Relaxed surfaces of VSi4C5 (I-4)

Miller indices refer to the conventional cell with roughly a = 6.9 Å, c = 4.4 Å. A slab's termination, or an adsorbate's site, needn't be the most stable one. Unless it was free, the lattice is the bulk crystal's, which may come from another functional.

A (132) slab (80 C, 64 Si and 16 V atoms), relaxed in r2SCAN with the first 80 atoms held:
160
Lattice="5.3817 0 0 2.0382 25.4571 0 0 0 25.6451" pbc="T T F"
C 0.968 10.829 10.408
C 4.678 23.558 10.408
C 4.429 0.611 10.545
Si 4.485 2.507 10.461
C 0.898 3.08 10.5
V 0.926 5.065 10.478
C 2.794 5.74 10.457
Si 2.751 7.625 10.491
C 4.545 8.247 10.478
Si 4.581 10.144 10.482
Si 6.362 12.711 10.477
C 2.757 13.34 10.545
Si 2.813 15.235 10.461
C 4.608 15.809 10.5
V 4.636 17.793 10.478
C 6.504 18.469 10.457
Si 6.461 20.354 10.491
C 2.873 20.975 10.478
Si 2.909 22.873 10.482
Si 4.69 25.44 10.477
C 1.762 0.583 12.042
Si 1.798 2.481 12.045
C 3.567 3.165 11.972
Si 3.579 5.047 12.041
Si 5.411 7.571 12.026
V 1.853 10.129 12.042
C 3.72 10.805 12.021
C 5.472 13.312 12.042
Si 5.508 15.209 12.045
C 1.895 15.893 11.972
Si 1.907 17.776 12.041
Si 3.74 20.3 12.026
V 5.563 22.858 12.042
C 2.048 23.534 12.021
C 5.355 5.676 12.11
C 1.824 8.144 12.064
Si 3.678 12.691 12.055
C 3.683 18.404 12.11
C 5.534 20.873 12.064
Si 7.388 25.419 12.055
C 4.493 8.23 13.535
C 2.822 20.959 13.535
C 4.423 0.481 13.628
V 4.451 2.466 13.606
C 0.937 3.141 13.585
Si 0.895 5.026 13.619
C 2.688 5.648 13.606
Si 2.724 7.546 13.609
Si 4.505 10.113 13.605
Si 6.338 12.636 13.589
C 2.751 13.21 13.628
V 2.78 15.195 13.606
C 4.647 15.87 13.585
Si 4.605 17.755 13.619
C 6.398 18.376 13.606
Si 6.434 20.274 13.609
Si 2.834 22.841 13.605
Si 4.667 25.365 13.589
C 0.901 10.741 13.673
C 4.611 23.469 13.673
C 1.711 0.566 15.1
C 1.863 8.206 15.149
C 5.421 13.294 15.1
C 5.573 20.935 15.149
Si 1.722 2.449 15.169
C 3.499 3.077 15.237
Si 3.555 4.973 15.154
C 5.349 5.545 15.192
V 5.378 7.53 15.17
Si 1.822 10.092 15.183
C 3.615 10.713 15.169
Si 3.651 12.61 15.173
Si 5.432 15.177 15.169
C 1.827 15.806 15.237
Si 1.883 17.701 15.154
C 3.678 18.274 15.192
V 3.706 20.259 15.17
Si 5.532 22.82 15.183
C 1.943 23.442 15.169
Si 7.361 25.339 15.173
V 2.74 7.632 7.255
V 6.45 20.361 7.255
C 4.439 0.689 7.417
C 0.894 3.211 7.403
C 2.673 5.789 7.431
C 4.49 8.298 7.422
C 0.98 10.807 7.377
C 2.767 13.418 7.417
C 4.604 15.939 7.403
C 6.382 18.517 7.431
C 2.818 21.027 7.422
C 4.69 23.535 7.377
Si 1.083 4.977 7.613
Si 4.757 10.049 7.598
Si 1.208 12.562 7.617
Si 4.793 17.706 7.613
Si 3.085 22.778 7.598
Si 4.918 25.29 7.617
Si 4.695 2.449 7.65
Si 3.023 15.178 7.65
C 5.371 5.773 8.831
C 3.699 18.502 8.831
C 1.828 0.678 8.887
Si 1.808 2.563 8.866
C 3.583 3.215 8.905
Si 3.619 5.12 8.876
Si 5.426 7.635 8.893
Si 1.874 10.125 8.868
C 3.65 10.753 8.906
V 3.712 12.705 8.89
C 5.538 13.407 8.887
Si 5.518 15.291 8.866
C 1.911 15.943 8.905
Si 1.947 17.849 8.876
Si 3.754 20.364 8.893
Si 5.584 22.854 8.868
C 1.978 23.482 8.906
V 2.041 25.434 8.89
C 1.83 8.255 8.963
C 5.54 20.983 8.963
C 4.435 0.588 16.733
C 0.813 3.086 16.734
C 2.639 5.615 16.683
C 2.763 13.316 16.733
C 4.523 15.815 16.734
C 6.349 18.343 16.683
Si 4.417 2.484 16.783
Si 0.866 4.967 16.757
Si 2.661 7.488 16.762
C 4.412 8.172 16.817
Si 4.476 10.055 16.776
C 0.878 10.641 16.784
V 6.325 12.604 16.764
Si 2.746 15.212 16.783
Si 4.576 17.695 16.757
Si 6.371 20.217 16.762
C 2.741 20.9 16.817
Si 2.804 22.783 16.776
C 4.588 23.37 16.784
V 4.653 25.333 16.764
Si 1.9 2.332 18.023
Si 5.532 7.395 18.038
Si 1.993 9.881 18.044
Si 3.784 12.459 18.012
Si 5.61 15.061 18.023
Si 3.86 20.123 18.038
Si 5.703 22.61 18.044
Si 2.112 25.187 18.012
C 1.644 0.572 18.237
C 3.473 3.147 18.229
C 5.3 5.622 18.211
C 3.556 10.712 18.24
C 5.353 13.3 18.237
C 1.801 15.876 18.229
C 3.628 18.35 18.211
C 1.884 23.441 18.24
C 1.767 8.123 18.276
C 5.477 20.851 18.276
V 3.552 5.003 18.391
V 1.88 17.732 18.391

A (100) slab (60 C, 48 Si and 12 V atoms, net moment 1.9 μB), relaxed in r2SCAN:
120
Lattice="4.4703 0 0 0 27.6971 0 0 0 25.672" pbc="T T F"
Si 0.418 18.235 7.631
Si 0.4 25.245 7.643
C 1.04 16.597 7.983
Si 2.011 19.827 8.038
C 1.037 23.612 8.032
Si 1.997 26.818 8.115
C 0.451 3.244 8.232
C 0.483 10.077 8.162
C 4.07 11.043 8.574
C 3.431 18.787 8.641
C 4.057 4.218 8.652
C 3.423 25.788 8.712
Si 0.089 8.422 8.879
Si 0.239 15.255 8.86
Si 0.195 22.327 8.919
Si 0.033 1.618 8.956
V 2.192 3.619 9.229
V 2.196 10.449 9.152
C 1.04 6.963 9.319
C 1.093 13.766 9.32
V 2.216 17.344 9.254
V 2.187 24.376 9.341
C 1.095 20.792 9.419
C 1.074 0.133 9.457
Si 0.123 12.345 9.941
Si 0.115 5.531 10.011
C 3.358 15.843 10
C 3.247 8.945 10.08
Si 4.454 19.421 10.107
C 3.363 22.862 10.099
C 3.278 2.111 10.224
Si 4.444 26.437 10.167
Si 2.179 7.551 10.648
Si 2.236 14.43 10.606
C 1.145 11.002 10.794
C 1.051 18.013 10.77
Si 2.237 21.502 10.77
C 1.054 25.039 10.848
Si 2.201 0.772 10.865
C 1.137 4.215 10.884
C 3.324 12.999 11.263
C 3.319 6.184 11.351
Si 4.445 9.642 11.4
Si 4.451 16.581 11.394
C 3.264 20.061 11.429
Si 4.457 2.856 11.517
Si 4.45 23.608 11.487
C 3.283 27.055 11.527
C 1.158 15.214 12.042
C 1.123 8.255 12.107
Si 2.257 11.674 12.083
Si 2.215 18.651 12.119
C 1.152 22.244 12.13
C 1.116 1.478 12.226
Si 2.247 4.869 12.185
Si 2.218 25.667 12.216
V 4.453 13.774 12.7
V 4.416 6.924 12.836
C 3.362 10.319 12.778
C 3.337 17.266 12.787
V 4.463 20.773 12.835
C 3.361 3.527 12.893
C 3.337 24.281 12.884
V 4.453 0.073 12.971
C 1.117 12.368 13.446
Si 2.247 8.977 13.486
Si 2.219 15.879 13.455
C 1.152 19.303 13.539
Si 2.257 2.173 13.589
C 1.123 5.591 13.563
Si 2.215 22.895 13.55
C 1.157 26.333 13.629
C 3.283 14.493 14.146
Si 4.458 10.991 14.155
Si 4.449 17.939 14.183
C 3.265 21.486 14.24
Si 4.445 4.205 14.271
C 3.318 7.662 14.32
Si 4.45 24.964 14.278
C 3.325 0.847 14.407
C 1.137 9.629 14.787
Si 2.202 13.078 14.806
C 1.053 16.509 14.822
C 1.146 2.845 14.878
Si 2.237 20.044 14.899
C 1.051 23.532 14.899
Si 2.179 6.296 15.022
Si 2.236 27.114 15.066
C 3.277 11.737 15.448
Si 4.443 15.11 15.504
C 3.246 4.902 15.591
C 3.362 18.685 15.57
Si 4.454 22.126 15.563
Si 0.124 1.503 15.731
Si 0.115 8.315 15.66
C 3.357 25.701 15.672
C 1.074 13.718 16.213
C 1.095 20.754 16.249
V 2.187 17.171 16.329
C 1.093 0.081 16.351
C 1.039 6.883 16.352
V 2.191 10.226 16.44
V 2.214 24.198 16.414
V 2.196 3.399 16.521
Si 0.04 12.227 16.709
Si 0.088 5.425 16.792
Si 0.194 19.22 16.75
Si 0.24 26.289 16.81
C 4.057 9.634 17.017
C 3.423 15.76 16.96
C 3.431 22.758 17.028
C 4.07 2.804 17.098
C 0.457 10.603 17.438
C 0.482 3.77 17.508
Si 1.995 14.731 17.555
C 1.037 17.935 17.638
Si 2.01 21.721 17.63
C 1.041 24.947 17.686
Si 0.399 16.303 18.03
Si 0.416 23.31 18.047

A (211) slab (100 C, 80 Si and 20 V atoms), relaxed in r2SCAN with the first 40 atoms held:
200
Lattice="8.3024 0 0 -1.0858 20.2788 0 0 0 25.429" pbc="T T F"
V 0 0 12.384
Si 5.328 1.024 12.37
Si 2.388 2.046 12.392
Si 7.723 3.024 12.372
Si 4.775 4.045 12.399
V 1.804 5.07 12.383
Si 7.133 6.094 12.371
Si 4.191 7.116 12.393
Si 1.224 8.094 12.372
Si 6.579 9.114 12.399
V 3.608 10.139 12.384
Si 0.634 11.164 12.37
Si 5.996 12.186 12.392
Si 3.028 13.164 12.372
Si 0.081 14.184 12.399
V 5.412 15.209 12.383
Si 2.438 16.233 12.371
Si -0.503 17.255 12.393
Si 4.832 18.234 12.372
Si 1.884 19.254 12.399
C 6.559 4.394 12.945
C 0.061 9.464 12.944
C 1.865 14.533 12.945
C 3.669 19.603 12.944
C 1.846 0.353 13.021
C 4.151 2.363 13.02
C 3.651 5.422 13.021
C 5.954 7.433 13.02
C 5.454 10.492 13.021
C -0.543 12.503 13.02
C 7.259 15.561 13.021
C 1.26 17.572 13.02
C 7.049 1.386 13.054
C 1.149 3.321 13.058
C 0.55 6.456 13.054
C 2.953 8.391 13.059
C 2.355 11.525 13.054
C 4.758 13.461 13.058
C 4.158 16.595 13.054
C 6.561 18.53 13.059
V 0.697 6.368 7.131
V 2.525 11.497 7.125
V 4.293 16.547 7.137
V 7.201 1.303 7.157
Si 1.231 3.368 7.351
C 5.441 5.75 7.423
Si 3.025 8.448 7.384
C 7.24 10.819 7.417
Si 4.821 13.52 7.352
C 0.743 15.891 7.432
Si 6.637 18.596 7.375
Si 3.752 19.544 7.379
C 3.647 0.653 7.477
Si 6.596 4.39 7.647
Si 1.903 14.529 7.623
Si 1.907 0.341 7.745
Si 4.189 2.338 7.741
Si 6.003 7.423 7.694
Si 0.09 9.471 7.67
Si 1.315 17.566 7.694
Si 3.71 5.417 7.816
Si 5.511 10.484 7.778
Si -0.513 12.492 7.76
Si 7.305 15.562 7.789
C 5.936 2.741 7.919
C 2.993 3.714 7.923
C 2.523 6.781 7.947
C 7.746 7.807 7.914
C 4.803 8.784 7.923
C 1.237 12.889 7.93
C 6.592 13.865 7.899
C 3.045 17.95 7.95
C 0.114 18.923 7.929
C 0.731 1.696 7.958
C 0.053 4.66 7.981
C 1.85 9.751 7.964
C 4.341 11.844 7.955
C 3.655 14.813 7.98
C 6.13 16.927 7.951
C 5.455 19.884 7.992
V 3.584 0.704 9.811
V 5.352 5.738 9.819
Si 2.425 6.788 9.844
V 7.182 10.857 9.818
Si 4.222 11.864 9.85
V 0.658 15.892 9.814
Si 6.025 16.935 9.848
Si 0.618 1.72 9.853
Si 5.976 2.69 9.85
Si 3.009 3.684 9.881
Si 0.046 4.734 9.868
Si 7.782 7.762 9.853
Si 4.822 8.765 9.892
Si 1.851 9.801 9.863
Si 1.278 12.832 9.855
Si 6.619 13.835 9.876
Si 3.648 14.882 9.873
Si 3.082 17.908 9.852
Si 0.124 18.904 9.894
Si 5.455 19.941 9.865
C 3.639 10.145 10.444
C 0.031 0.005 10.454
C 5.456 1.025 10.488
C 2.32 2.076 10.529
C 7.736 3.047 10.478
C 4.743 3.969 10.499
C 1.835 5.075 10.451
C 7.246 6.092 10.475
C 4.127 7.152 10.518
C 1.239 8.115 10.474
C 6.559 9.055 10.49
C 0.762 11.16 10.485
C 5.919 12.231 10.521
C 3.037 13.19 10.477
C 0.052 14.117 10.501
C 5.439 15.22 10.45
C 2.551 16.238 10.488
C -0.576 17.295 10.522
C 4.841 18.26 10.481
C 1.857 19.2 10.496
Si 4.123 2.39 14.935
Si 5.924 7.45 14.94
Si -0.577 12.516 14.939
Si 1.22 17.575 14.931
Si 1.726 0.32 14.958
Si 7.118 1.363 14.96
Si 1.205 3.363 14.986
V 6.532 4.399 14.964
Si 3.539 5.383 14.973
Si 0.623 6.43 14.965
Si 3.012 8.429 14.991
V 0.033 9.464 14.967
Si 5.344 10.449 14.973
Si 2.428 11.495 14.965
Si 4.815 13.491 14.99
V 1.834 14.53 14.96
Si 7.143 15.514 14.969
Si 4.231 16.553 14.955
Si 6.611 18.563 14.983
V 3.637 19.604 14.957
C 3.508 0.688 15.508
C 0.568 1.685 15.541
C 5.896 2.668 15.537
C 2.955 3.708 15.531
C 0.036 4.735 15.526
C 5.319 5.754 15.509
C 2.375 6.754 15.539
C 7.701 7.736 15.535
C 4.762 8.777 15.528
C 1.84 9.804 15.523
C 7.122 10.824 15.509
C 4.178 11.821 15.539
C 1.204 12.81 15.531
C 6.563 13.845 15.529
C 3.64 14.866 15.525
C 0.615 15.893 15.52
C 5.979 16.89 15.539
C 2.999 17.867 15.531
C 0.069 18.919 15.53
C 5.44 19.942 15.521
Si 3.519 0.725 17.536
Si 0.587 1.651 17.513
Si 0.02 4.73 17.541
Si 2.39 6.73 17.518
Si 1.815 9.801 17.545
Si 4.188 11.792 17.52
Si 3.62 14.858 17.544
Si 5.987 16.852 17.512
Si 3.04 17.895 17.513
Si 5.412 19.937 17.533
Si 5.893 2.745 17.551
Si 5.295 5.734 17.593
Si 7.687 7.8 17.556
Si 7.095 10.798 17.59
Si 1.183 12.875 17.559
Si 0.594 15.869 17.568
V 0.018 18.916 17.631
V 2.951 3.715 17.665
V 4.755 8.785 17.659
V 6.555 13.852 17.661
C 5.309 1.026 17.859
C 7.693 3.025 17.867
C 7.1 6.079 17.862
C 4.131 7.066 17.939
C 1.185 8.101 17.864
C 0.595 11.155 17.856
C 5.931 12.135 17.937
C 2.984 13.165 17.866
C 2.399 16.215 17.859
C -0.577 17.22 17.93
C 4.805 18.235 17.866
C 1.921 19.278 17.907
C 2.32 1.986 17.964
C 4.752 4.056 18.003
C 1.736 5.084 17.968
C 6.557 9.122 18.003
C 3.53 10.153 17.971
C 0.054 14.202 18.006
C 5.33 15.222 17.979
C 7.132 20.272 17.953

A (101) slab (60 C, 48 Si and 12 V atoms), relaxed in r2SCAN with the first 48 atoms held:
120
Lattice="5.3817 0 0 -1.6752 21.2031 0 0 0 25.706" pbc="T T F"
C 3.499 4.806 10.916
C 4.426 10.106 10.915
C -0.03 15.407 10.916
C 0.897 20.708 10.915
Si 1.722 4.185 11.035
Si 2.649 9.486 11.035
Si 3.576 14.786 11.035
Si -0.88 20.087 11.035
C 1.711 2.366 11.525
C 2.637 7.667 11.524
C 3.564 12.967 11.525
C -0.892 18.269 11.524
Si -0.059 1.734 11.797
Si 0.867 7.035 11.797
Si 1.794 12.335 11.797
Si 2.721 17.636 11.797
C 0.831 5.22 12.353
C 1.758 10.521 12.353
C 2.685 15.822 12.353
C 3.612 21.123 12.353
Si 4.42 4.63 12.55
Si -0.035 9.931 12.549
Si 0.891 15.232 12.55
Si 1.818 20.533 12.549
C 4.462 2.819 13.073
C 0.006 8.12 13.073
C 0.934 13.421 13.073
C 1.859 18.722 13.073
V 2.595 2.18 13.292
V 3.522 7.48 13.292
V -0.934 12.782 13.292
V -0.007 18.082 13.292
C 2.566 0.29 13.899
C 3.493 5.59 13.899
C 4.42 10.892 13.899
C -0.036 16.192 13.899
Si 1.698 5.032 14.032
Si 2.625 10.332 14.031
Si 3.551 15.633 14.032
Si -0.903 20.934 14.031
C 1.642 3.245 14.671
C 2.569 8.546 14.67
C 3.495 13.847 14.671
C -0.959 19.147 14.67
Si -0.134 2.624 14.791
Si 0.792 7.925 14.79
Si 1.719 13.226 14.791
Si 2.645 18.527 14.79
Si 3.103 0.399 7.62
Si 4.03 5.699 7.622
Si -0.425 11.001 7.62
Si 0.501 16.301 7.622
C 3.588 3.947 7.864
C 4.515 9.249 7.865
C 0.06 14.549 7.864
C 0.986 19.85 7.865
Si 2.027 3.262 8.352
Si 2.953 8.563 8.352
Si 3.88 13.864 8.352
Si -0.575 19.165 8.352
C 1.729 1.447 8.519
C 2.655 6.748 8.52
C 3.582 12.049 8.519
C -0.874 17.35 8.52
Si 5.246 0.813 8.781
Si 0.791 6.114 8.781
Si 1.717 11.415 8.781
Si 2.644 16.715 8.781
C 0.92 4.342 9.335
C 1.847 9.643 9.335
C 2.773 14.943 9.335
C 3.7 20.244 9.335
V 4.432 3.724 9.544
V -0.023 9.024 9.543
V 0.904 14.325 9.544
V 1.831 19.625 9.543
C 4.42 1.843 10.123
C -0.035 7.143 10.123
C 0.891 12.444 10.123
C 1.818 17.745 10.123
Si 2.603 1.286 10.265
Si 3.529 6.587 10.266
Si -0.926 11.888 10.266
Si 0.001 17.189 10.266
C 5.308 0.801 15.302
C 0.849 6.101 15.299
C 1.779 11.402 15.302
C 2.702 16.702 15.299
Si 3.52 0.252 15.553
Si 4.448 5.558 15.554
Si -0.009 10.853 15.553
Si 0.919 16.16 15.554
C 4.27 3.772 16.041
C -0.184 9.072 16.035
C 0.742 14.374 16.041
C 1.67 19.673 16.035
Si 2.536 3.131 16.331
Si 3.46 8.438 16.327
Si -0.992 13.732 16.331
Si -0.069 19.04 16.327
C 2.987 1.39 17
C 3.913 6.701 16.997
C -0.541 11.991 17
C 0.385 17.303 16.997
V 0.656 0.606 17.232
V 2.509 11.207 17.232
V 1.586 5.897 17.251
V 3.439 16.498 17.251
Si -0.196 3.196 17.503
C 1.415 4.047 17.536
Si 0.714 8.504 17.517
C 2.33 9.375 17.525
Si 1.657 13.798 17.503
C 3.268 14.649 17.536
Si 2.568 19.106 17.517
C -1.198 19.977 17.525
C 4.348 1.469 17.662
C -0.118 6.779 17.66
C 0.82 12.071 17.662
C 1.735 17.381 17.66
